Relaxed structures from a DFT study of a free-standing (001) film of 6 cation layers cut from polar orthorhombic (Pca21) ZrO2; polar axis c, with 1 HF taken up on each face per 27 Å² cell, faces named by its polarization as cut

They can include metastable forms, forms that only their symmetry keeps from distorting, and reference structures, such as a clean host or a free molecule. Many lattices were held, and may come from another functional. Learned potentials proposed many of the starting structures, and made any amorphous part.

A film (2 F, 2 H, 24 O and 12 Zr atoms), relaxed in r2SCAN+rVV10:
40
Lattice="5.0622 0 0 0 5.2732 0 0 0 29.7" pbc="T T F"
F 2.309 0.897 7.036
H 3.916 1.411 7.008
O 4.597 1.903 7.506
O 0.111 4.547 7.583
Zr 1.001 0.775 8.51
Zr 4.027 3.512 8.754
O 2.516 4.746 9.51
O 2.479 2.119 9.559
O 0.015 2.234 10.019
O 5.026 4.861 10.125
Zr 3.561 0.885 10.956
Zr 1.459 3.494 10.971
O 2.85 2.529 12.085
O 2.203 5.156 12.063
O 4.723 0.923 12.687
O 0.333 3.542 12.708
Zr 3.987 2.588 13.812
Zr 1.058 5.224 13.795
O 2.543 3.849 14.741
O 2.511 1.197 14.752
O 0.005 1.357 15.197
O 5.043 4.013 15.206
Zr 1.434 2.611 16.142
Zr 3.608 5.262 16.157
O 2.731 1.554 17.297
O 2.345 4.152 17.292
O 0.209 2.793 17.763
O 4.813 0.23 17.881
Zr 1.097 4.43 18.891
Zr 3.873 1.786 18.996
O 2.6 0.252 19.746
O 4.873 3.352 20.118
O 2.367 2.981 20.163
O 5.012 0.673 20.645
Zr 3.522 4.469 21.352
Zr 0.966 2.207 21.572
O 2.616 1.037 22.371
O 4.517 3.066 22.529
F 1.94 3.837 22.542
H 3.272 1.697 22.692

A film (2 F, 2 H, 24 O and 12 Zr atoms), relaxed in r2SCAN+rVV10:
40
Lattice="5.0622 0 0 0 5.2732 0 0 0 29.7" pbc="T T F"
F 0.481 3.742 6.993
H 2.298 2.63 7.065
O 0.98 1.081 7.245
O 2.914 3.215 7.547
Zr 4.705 2.164 8.165
Zr 1.716 4.856 8.373
O 3.436 0.651 8.728
O 0.245 3.651 9.496
O 0.673 1.07 9.822
O 2.598 4.033 10.238
Zr 4.17 5.229 10.724
Zr 1.38 2.646 11.121
O 3.009 1.414 11.515
O 4.926 3.798 12.113
O 0.286 1.116 12.482
O 2.267 3.473 12.852
Zr 3.805 2.193 13.429
Zr 1 4.823 13.735
O 2.596 0.791 14.234
O 4.613 3.667 14.763
O 4.948 1.1 15.206
O 2.028 3.82 15.335
Zr 3.407 5.108 16.07
Zr 0.775 2.637 16.394
O 2.166 1.182 16.961
O 4.84 4.251 17.366
O 2.323 3.939 17.808
O 4.929 1.749 18.107
Zr 1.232 0.21 18.691
Zr 3.705 3.109 19.09
O 2.412 1.594 19.674
O 4.805 4.689 19.971
O 2.259 4.396 20.342
O 4.679 2.154 20.943
Zr 3.293 0.668 21.449
Zr 0.75 3.681 21.634
O 2.338 2.439 22.434
O 4.318 4.613 22.531
H 3.014 3.093 22.707
F 1.753 5.24 22.69

A film (2 F, 2 H, 24 O and 12 Zr atoms), relaxed in r2SCAN+rVV10:
40
Lattice="5.0622 0 0 0 5.2732 0 0 0 29.8" pbc="T T F"
F 4.387 3.766 7.014
H 2.579 4.918 7.142
O 3.867 1.155 7.25
O 1.966 4.317 7.609
Zr 0.152 0.079 8.174
Zr 3.15 2.648 8.396
O 1.409 1.614 8.719
O 4.639 3.859 9.514
O 4.184 1.154 9.815
O 2.314 3.422 10.315
Zr 0.684 2.278 10.731
Zr 3.504 4.867 11.14
O 1.839 0.779 11.476
O 5.045 3.729 12.128
O 4.584 1.157 12.447
O 2.679 4.118 12.957
Zr 1.067 0.061 13.399
Zr 3.908 2.699 13.771
O 2.276 1.476 14.198
O 0.35 3.854 14.765
O 4.997 1.169 15.131
O 3.022 3.519 15.523
Zr 1.484 2.259 16.098
Zr 4.28 4.869 16.395
O 2.683 0.847 16.915
O 0.67 3.733 17.406
O 0.313 1.165 17.893
O 3.255 3.857 17.991
Zr 1.878 5.162 18.728
Zr 4.457 2.66 19.075
O 3.032 1.296 19.674
O 0.398 4.294 19.984
O 2.89 4.08 20.428
O 0.311 1.753 20.884
Zr 3.955 0.267 21.473
Zr 1.428 3.307 21.653
O 3.006 2.029 22.448
O 5.017 4.26 22.554
H 3.66 2.675 22.777
F 2.467 4.799 22.786

A film (2 F, 2 H, 24 O and 12 Zr atoms), relaxed in r2SCAN+rVV10:
40
Lattice="5.0622 0 0 0 5.2732 0 0 0 29.8" pbc="T T F"
H 3.233 0.942 6.992
F 0.023 4.971 7.037
O 2.55 0.282 7.223
O 4.579 2.281 7.628
Zr 3.608 3.95 8.189
Zr 0.899 1.089 8.429
O 2.088 2.741 8.78
O 4.947 4.7 9.541
O 2.451 5.09 9.83
O 0.187 1.853 10.292
Zr 1.382 3.516 10.736
Zr 3.913 0.547 11.174
O 2.745 2.237 11.533
O 5.008 4.212 12.147
O 2.446 4.647 12.442
O 4.706 1.374 12.982
Zr 3.513 3.039 13.387
Zr 0.98 0.074 13.82
O 2.169 1.744 14.211
O 4.968 3.738 14.783
O 2.468 4.168 15.069
O 0.201 0.889 15.645
Zr 1.387 2.562 16.035
Zr 3.923 4.862 16.467
O 2.722 1.255 16.878
O 4.987 3.261 17.407
O 2.426 3.696 17.704
O 4.688 0.394 18.328
Zr 3.506 2.077 18.675
Zr 1.018 4.42 19.122
O 2.184 0.785 19.572
O 5.013 2.797 20.006
O 2.507 3.204 20.309
O 0.324 5.148 21.1
Zr 1.346 1.641 21.423
Zr 3.918 3.831 21.675
O 2.902 0.39 22.325
O 4.914 2.385 22.54
H 3.54 1.025 22.711
F 2.366 2.935 22.808
